Relaxed structures from a DFT study of atomic F adsorbed on α-cristobalite SiO2(101) with 4.9 single silanols per nm²

They can include metastable forms and reference structures, such as a clean host or a free molecule. Learned potentials proposed many of the starting structures, and made any amorphous part.

A slab (FH16O64Si32, net moment 1 μB), relaxed in r2SCAN+rVV10 with the first 40 atoms held:
113
Lattice="12.8567 0 0 -2.0524 12.6918 0 0 0 25" pbc="T T F"
H 7.08 2.814 5
H 3.353 5.987 5
H -0.375 9.16 5
H 8.755 12.333 5
H 1.73 0.184 5.474
H 10.859 3.357 5.474
H 7.132 6.53 5.474
H 3.405 9.703 5.474
O 5.86 1.102 6.332
O 2.133 4.275 6.332
O 11.262 7.448 6.332
O 7.535 10.621 6.332
Si 6.589 2.542 6.355
Si 2.862 5.715 6.355
Si -0.866 8.888 6.355
Si 8.264 12.061 6.355
Si 2.254 0.294 6.843
O 9.267 0.518 6.773
Si 11.383 3.467 6.843
O 5.539 3.691 6.773
Si 7.656 6.64 6.843
O 1.812 6.864 6.773
Si 3.929 9.813 6.843
O 10.941 10.037 6.773
O 0 2.816 6.898
O 9.129 5.989 6.898
O 5.402 9.162 6.898
O 1.675 12.335 6.898
Si 5.232 0.017 7.345
O 2.383 1.84 7.29
Si 1.505 3.19 7.345
O 11.512 5.013 7.29
Si 10.634 6.363 7.345
O 7.785 8.186 7.29
Si 6.907 9.536 7.345
O 4.058 11.358 7.29
O 7.806 2.577 7.414
O 4.078 5.75 7.414
O 0.351 8.923 7.414
O 9.48 12.096 7.414
Si 9.105 1.718 7.852
O 10.406 2.676 7.861
Si 5.378 4.891 7.85
O 6.677 5.851 7.862
Si 1.651 8.064 7.853
O 2.953 9.02 7.862
Si 10.78 11.239 7.85
O -0.774 12.192 7.863
O 5.248 0.646 8.834
O 1.516 3.847 8.816
O 10.635 7.026 8.817
O 6.942 10.15 8.836
O 8.926 1.14 9.35
O 5.2 4.296 9.34
O 10.58 10.669 9.348
O 1.466 7.488 9.352
O 0.014 2.233 10.238
O 9.082 5.472 10.246
Si 4.558 0.477 10.276
Si 0.819 3.638 10.25
Si 9.934 6.847 10.255
O 5.434 8.553 10.325
Si 6.218 9.965 10.263
O 5.209 11.258 10.332
O 1.732 11.751 10.33
O 3.509 1.69 10.523
O -0.189 4.862 10.557
O 8.96 8.098 10.573
Si 9.396 1.447 10.867
Si 5.655 4.526 10.878
Si 1.916 7.713 10.893
Si 11.048 10.924 10.877
O 9.557 3.035 11.114
O -0.346 10.301 11.133
O 10.839 0.801 11.181
O 7.124 3.918 11.163
O 5.766 6.097 11.216
O 3.378 7.097 11.175
O -1.681 12.497 11.209
O 2.026 9.282 11.25
O 5.657 0.632 11.45
Si 12.394 1.176 11.378
O 1.971 3.656 11.388
Si 8.665 4.359 11.354
O 11.092 6.828 11.387
Si 4.929 7.461 11.42
O 7.346 10.031 11.429
Si 1.204 10.659 11.407
Si 3.297 2.783 11.705
Si -0.437 5.962 11.722
Si 8.702 9.191 11.745
O 4.582 3.76 11.815
O 0.835 6.955 11.832
O 9.965 10.196 11.838
O 8.326 0.799 11.883
Si 6.908 0.24 12.363
O 4.81 11.313 12.64
O -0.197 1.834 12.844
O 8.921 4.965 12.841
O 5.16 8.046 12.916
O 1.41 11.272 12.903
H 5.601 10.866 12.963
O 2.94 2.054 13.117
O -0.796 5.219 13.127
H 0.716 1.784 13.161
H 9.836 4.938 13.152
H 6.067 8.015 13.247
O 8.372 8.455 13.159
H -0.366 4.378 13.316
H 3.495 1.327 13.414
H 8.88 7.675 13.398
H 2.152 10.915 13.398
F 6.621 0.916 13.766

A slab (FH16O64Si32, net moment 1 μB), relaxed in r2SCAN+rVV10 with the first 40 atoms held:
113
Lattice="12.8567 0 0 -2.0524 12.6918 0 0 0 25" pbc="T T F"
H 7.08 2.814 5
H 3.353 5.987 5
H -0.375 9.16 5
H 8.755 12.333 5
H 1.73 0.184 5.474
H 10.859 3.357 5.474
H 7.132 6.53 5.474
H 3.405 9.703 5.474
O 5.86 1.102 6.332
O 2.133 4.275 6.332
O 11.262 7.448 6.332
O 7.535 10.621 6.332
Si 6.589 2.542 6.355
Si 2.862 5.715 6.355
Si -0.866 8.888 6.355
Si 8.264 12.061 6.355
Si 2.254 0.294 6.843
O 9.267 0.518 6.773
Si 11.383 3.467 6.843
O 5.539 3.691 6.773
Si 7.656 6.64 6.843
O 1.812 6.864 6.773
Si 3.929 9.813 6.843
O 10.941 10.037 6.773
O 0 2.816 6.898
O 9.129 5.989 6.898
O 5.402 9.162 6.898
O 1.675 12.335 6.898
Si 5.232 0.017 7.345
O 2.383 1.84 7.29
Si 1.505 3.19 7.345
O 11.512 5.013 7.29
Si 10.634 6.363 7.345
O 7.785 8.186 7.29
Si 6.907 9.536 7.345
O 4.058 11.358 7.29
O 7.806 2.577 7.414
O 4.078 5.75 7.414
O 0.351 8.923 7.414
O 9.48 12.096 7.414
Si 9.105 1.719 7.851
O 10.406 2.676 7.863
Si 5.377 4.891 7.854
O 6.678 5.849 7.864
Si 1.65 8.065 7.854
O 2.955 9.016 7.864
Si 10.781 11.238 7.852
O -0.773 12.193 7.863
O 5.265 0.66 8.824
O 1.508 3.832 8.823
O 10.639 6.995 8.829
O 6.935 10.157 8.837
O 8.915 1.131 9.343
O 5.183 4.316 9.351
O 1.443 7.505 9.354
O 10.599 10.663 9.35
O -0.006 2.199 10.23
O 9.131 5.371 10.249
O 5.492 8.424 10.241
Si 4.565 0.471 10.259
Si 0.805 3.602 10.252
Si 9.949 6.77 10.266
Si 6.267 9.846 10.264
O 1.811 11.706 10.298
O 3.455 1.632 10.491
O -0.197 4.828 10.567
O 8.957 8.003 10.589
O 5.029 10.88 10.616
Si 9.361 1.365 10.88
Si 5.624 4.483 10.901
Si 1.902 7.708 10.895
Si 11.069 10.901 10.884
O 3.369 7.077 11.125
O -0.307 10.319 11.14
O 10.821 0.746 11.166
O 9.489 2.937 11.227
O 7.102 3.887 11.151
O -1.696 12.472 11.238
O 5.729 6.04 11.321
O 2.041 9.268 11.286
O 5.656 0.691 11.421
Si 12.368 1.148 11.376
O 1.954 3.613 11.392
Si 8.643 4.304 11.379
O 11.099 6.782 11.404
Si 4.911 7.423 11.407
O 7.407 9.962 11.393
Si 1.244 10.668 11.411
Si 3.263 2.709 11.695
Si -0.426 5.924 11.74
O 8.287 0.583 11.801
O 4.554 3.678 11.806
O 0.838 6.929 11.832
Si 8.747 9.117 11.752
O 10.014 10.116 11.829
Si 6.834 0.45 12.487
O -0.241 1.828 12.835
O 8.875 4.967 12.846
O 5.09 8.153 12.842
H 4.814 10.955 12.829
O 1.441 11.337 12.883
O 2.9 1.944 13.086
O -0.764 5.181 13.147
H 0.668 1.774 13.163
H 9.774 4.905 13.198
H 5.975 8.182 13.224
O 8.405 8.404 13.17
H 3.289 1.079 13.256
H -0.361 4.323 13.317
H 2.332 11.296 13.258
O 4.554 11.756 13.298
H 8.815 7.556 13.367
F 6.687 1.585 13.569

A slab (FH16O64Si32, net moment 1 μB), relaxed in r2SCAN+rVV10 with the first 40 atoms held:
113
Lattice="12.8567 0 0 -2.0524 12.6918 0 0 0 25" pbc="T T F"
H 7.08 2.814 5
H 3.353 5.987 5
H -0.375 9.16 5
H 8.755 12.333 5
H 1.73 0.184 5.474
H 10.859 3.357 5.474
H 7.132 6.53 5.474
H 3.405 9.703 5.474
O 5.86 1.102 6.332
O 2.133 4.275 6.332
O 11.262 7.448 6.332
O 7.535 10.621 6.332
Si 6.589 2.542 6.355
Si 2.862 5.715 6.355
Si -0.866 8.888 6.355
Si 8.264 12.061 6.355
Si 2.254 0.294 6.843
O 9.267 0.518 6.773
Si 11.383 3.467 6.843
O 5.539 3.691 6.773
Si 7.656 6.64 6.843
O 1.812 6.864 6.773
Si 3.929 9.813 6.843
O 10.941 10.037 6.773
O 0 2.816 6.898
O 9.129 5.989 6.898
O 5.402 9.162 6.898
O 1.675 12.335 6.898
Si 5.232 0.017 7.345
O 2.383 1.84 7.29
Si 1.505 3.19 7.345
O 11.512 5.013 7.29
Si 10.634 6.363 7.345
O 7.785 8.186 7.29
Si 6.907 9.536 7.345
O 4.058 11.358 7.29
O 7.806 2.577 7.414
O 4.078 5.75 7.414
O 0.351 8.923 7.414
O 9.48 12.096 7.414
Si 5.378 4.892 7.85
Si 9.106 1.718 7.851
O 10.407 2.676 7.863
O 6.678 5.853 7.864
Si 1.65 8.063 7.853
O 2.953 9.018 7.864
Si 10.777 11.238 7.852
O -0.774 12.188 7.864
O 5.256 0.624 8.84
O 1.539 3.838 8.82
O 10.658 6.999 8.825
O 6.907 10.198 8.825
O 8.917 1.129 9.338
O 5.196 4.322 9.35
O 1.467 7.469 9.346
O 10.55 10.665 9.344
O 0.147 2.112 10.214
O 9.238 5.287 10.224
O 5.422 8.561 10.24
Si 4.611 0.387 10.3
Si 0.882 3.554 10.26
Si 9.996 6.718 10.264
Si 6.261 9.948 10.274
O 1.747 11.673 10.29
O 3.608 1.619 10.618
O -0.172 4.73 10.604
O 8.96 7.91 10.607
O 5.272 11.209 10.65
Si 9.414 1.296 10.871
Si 5.682 4.533 10.88
Si 1.924 7.664 10.888
Si 11.054 10.834 10.874
O -0.335 10.199 11.048
O 10.91 0.728 11.065
O 7.149 3.924 11.129
O 3.41 7.077 11.146
O 5.805 6.112 11.235
O 9.5 2.862 11.274
O 2.026 9.222 11.277
O -1.654 12.388 11.289
O 5.747 0.407 11.438
Si 12.447 1.092 11.354
O 2.04 3.599 11.387
Si 8.705 4.259 11.371
O 11.158 6.744 11.388
Si 4.952 7.469 11.35
O 7.419 9.908 11.394
Si 1.192 10.601 11.376
Si -0.39 5.861 11.746
Si 8.741 9.04 11.748
O 8.433 0.442 11.803
Si 3.37 2.751 11.752
O 4.628 3.768 11.834
O 0.89 6.847 11.825
O 10.011 10.036 11.825
Si 4.984 12.321 12.053
O 4.366 10.738 12.496
O -0.208 1.804 12.807
O 8.936 4.964 12.823
O 5.222 8.17 12.817
H 4.855 9.918 12.763
O 1.303 11.237 12.87
H 0.679 1.728 13.185
O 3.019 2.072 13.188
H 9.835 4.905 13.177
O -0.744 5.144 13.164
H 6.119 8.059 13.17
O 8.375 8.321 13.163
H -0.387 4.261 13.313
H 8.766 7.457 13.335
H 2.138 11.076 13.319
H 3.554 1.327 13.477
F 6.916 0.048 13.614

A slab (FH16O64Si32, net moment 1 μB), relaxed in r2SCAN+rVV10 with the first 40 atoms held:
113
Lattice="12.8567 0 0 -2.0524 12.6918 0 0 0 25" pbc="T T F"
H 7.08 2.814 5
H 3.353 5.987 5
H -0.375 9.16 5
H 8.755 12.333 5
H 1.73 0.184 5.474
H 10.859 3.357 5.474
H 7.132 6.53 5.474
H 3.405 9.703 5.474
O 5.86 1.102 6.332
O 2.133 4.275 6.332
O 11.262 7.448 6.332
O 7.535 10.621 6.332
Si 6.589 2.542 6.355
Si 2.862 5.715 6.355
Si -0.866 8.888 6.355
Si 8.264 12.061 6.355
Si 2.254 0.294 6.843
O 9.267 0.518 6.773
Si 11.383 3.467 6.843
O 5.539 3.691 6.773
Si 7.656 6.64 6.843
O 1.812 6.864 6.773
Si 3.929 9.813 6.843
O 10.941 10.037 6.773
O 0 2.816 6.898
O 9.129 5.989 6.898
O 5.402 9.162 6.898
O 1.675 12.335 6.898
Si 5.232 0.017 7.345
O 2.383 1.84 7.29
Si 1.505 3.19 7.345
O 11.512 5.013 7.29
Si 10.634 6.363 7.345
O 7.785 8.186 7.29
Si 6.907 9.536 7.345
O 4.058 11.358 7.29
O 7.806 2.577 7.414
O 4.078 5.75 7.414
O 0.351 8.923 7.414
O 9.48 12.096 7.414
Si 9.11 1.722 7.845
Si 10.779 11.237 7.85
O 10.409 2.677 7.864
Si 5.376 4.891 7.852
O 6.678 5.847 7.863
Si 1.648 8.063 7.851
O 2.951 9.021 7.865
O -0.772 12.191 7.863
O 5.251 0.64 8.837
O 1.551 3.85 8.814
O 10.648 7.011 8.822
O 6.903 10.157 8.839
O 8.949 1.135 9.343
O 5.186 4.29 9.338
O 1.441 7.478 9.34
O 10.574 10.666 9.343
O 0.174 2.142 10.221
Si 4.603 0.401 10.29
Si 0.906 3.586 10.262
O 9.219 5.371 10.272
Si 10.013 6.781 10.286
O 5.491 8.521 10.342
Si 6.312 9.911 10.319
O 1.807 11.665 10.317
O -0.144 4.756 10.613
O 9.015 7.994 10.648
O 3.593 1.598 10.652
O 5.309 11.136 10.703
Si 9.504 1.387 10.845
Si 5.714 4.492 10.859
Si 1.964 7.638 10.864
Si -1.734 10.853 10.856
O 7.181 3.85 11.047
O 3.434 7.001 11.03
O -0.27 10.191 11
O 10.959 0.746 11.079
O 9.607 2.949 11.198
O 5.842 6.057 11.217
O -1.567 12.416 11.236
O 2.104 9.198 11.274
O 5.815 0.465 11.386
Si 12.51 1.101 11.353
O 2.075 3.628 11.38
Si 8.705 4.286 11.363
O 11.203 6.778 11.378
Si 4.96 7.396 11.393
O 7.494 9.954 11.411
Si 1.252 10.565 11.377
Si 5.122 12.363 11.721
O 8.454 0.623 11.824
Si 3.38 2.761 11.768
O 4.678 3.716 11.835
Si -0.361 5.888 11.757
O 0.933 6.859 11.834
Si 8.826 9.116 11.81
O 10.097 10.112 11.85
O -0.151 1.781 12.819
O 8.801 4.88 12.862
O 5.188 7.896 12.911
O 1.42 11.217 12.856
H 0.743 1.741 13.187
O 3.003 2.091 13.203
H 9.672 5.095 13.216
O -0.71 5.186 13.178
H -0.391 4.29 13.329
H 4.554 8.484 13.347
O 8.684 8.475 13.282
O 4.765 11.847 13.268
H 3.5 1.323 13.498
H 7.88 7.987 13.482
H 1.85 10.654 13.512
H 4.067 10.592 13.782
F 3.559 9.815 14.068

A slab (H16O64Si32), relaxed in r2SCAN+rVV10 with the first 40 atoms held:
112
Lattice="12.8567 0 0 -2.0524 12.6918 0 0 0 25" pbc="T T F"
H 7.08 2.814 5
H 3.353 5.987 5
H -0.375 9.16 5
H 8.755 12.333 5
H 1.73 0.184 5.474
H 10.859 3.357 5.474
H 7.132 6.53 5.474
H 3.405 9.703 5.474
O 5.86 1.102 6.332
O 2.133 4.275 6.332
O 11.262 7.448 6.332
O 7.535 10.621 6.332
Si 6.589 2.542 6.355
Si 2.862 5.715 6.355
Si -0.866 8.888 6.355
Si 8.264 12.061 6.355
Si 2.254 0.294 6.843
O 9.267 0.518 6.773
Si 11.383 3.467 6.843
O 5.539 3.691 6.773
Si 7.656 6.64 6.843
O 1.812 6.864 6.773
Si 3.929 9.813 6.843
O 10.941 10.037 6.773
O 0 2.816 6.898
O 9.129 5.989 6.898
O 5.402 9.162 6.898
O 1.675 12.335 6.898
Si 5.232 0.017 7.345
O 2.383 1.84 7.29
Si 1.505 3.19 7.345
O 11.512 5.013 7.29
Si 10.634 6.363 7.345
O 7.785 8.186 7.29
Si 6.907 9.536 7.345
O 4.058 11.358 7.29
O 7.806 2.577 7.414
O 4.078 5.75 7.414
O 0.351 8.923 7.414
O 9.48 12.096 7.414
Si 9.105 1.719 7.854
O 10.407 2.675 7.864
Si 5.378 4.892 7.853
O 6.68 5.847 7.863
Si 1.651 8.065 7.854
O 2.953 9.02 7.863
Si 10.78 11.238 7.853
O -0.775 12.194 7.863
O 5.249 0.659 8.823
O 1.522 3.833 8.823
O 10.651 7.006 8.823
O 6.923 10.177 8.824
O 8.914 1.15 9.354
O 5.184 4.321 9.353
O 1.459 7.495 9.354
O 10.589 10.668 9.353
O 0.046 2.185 10.236
O 9.174 5.358 10.235
O 5.446 8.531 10.243
O 1.722 11.703 10.24
Si 4.565 0.425 10.26
Si 0.839 3.598 10.26
Si 9.967 6.771 10.26
Si 6.24 9.944 10.262
O 3.552 1.64 10.582
O -0.173 4.814 10.584
O 8.955 7.987 10.585
O 5.23 11.162 10.585
Si 9.372 1.37 10.893
Si 5.643 4.539 10.892
Si 1.916 7.713 10.894
Si 11.046 10.887 10.893
O 10.844 0.768 11.157
O 7.116 3.938 11.152
O 3.387 7.109 11.158
O -0.339 10.284 11.156
O 9.486 2.938 11.262
O 5.757 6.106 11.261
O 2.031 9.28 11.264
O -1.696 12.455 11.261
O 5.722 0.448 11.39
Si 12.392 1.147 11.381
O 1.995 3.617 11.392
Si 8.663 4.32 11.379
O 11.123 6.789 11.392
Si 4.934 7.489 11.383
O 7.395 9.961 11.395
Si 1.209 10.664 11.383
Si 3.318 2.752 11.739
Si -0.41 5.926 11.741
Si 8.721 9.1 11.742
Si 4.993 12.276 11.74
O 8.313 0.585 11.833
O 4.586 3.752 11.832
O 0.857 6.928 11.834
O 9.987 10.102 11.832
O -0.223 1.839 12.837
O 8.9 5.012 12.836
O 5.173 8.173 12.844
O 1.445 11.353 12.841
O 2.969 2.014 13.149
H 0.682 1.791 13.175
H 9.805 4.962 13.175
O -0.76 5.191 13.151
H 6.079 8.129 13.18
O 8.374 8.366 13.153
H 2.35 11.312 13.178
O 4.639 11.545 13.151
H 3.352 1.144 13.305
H -0.38 4.32 13.31
H 8.749 7.491 13.308
H 5.028 10.68 13.321
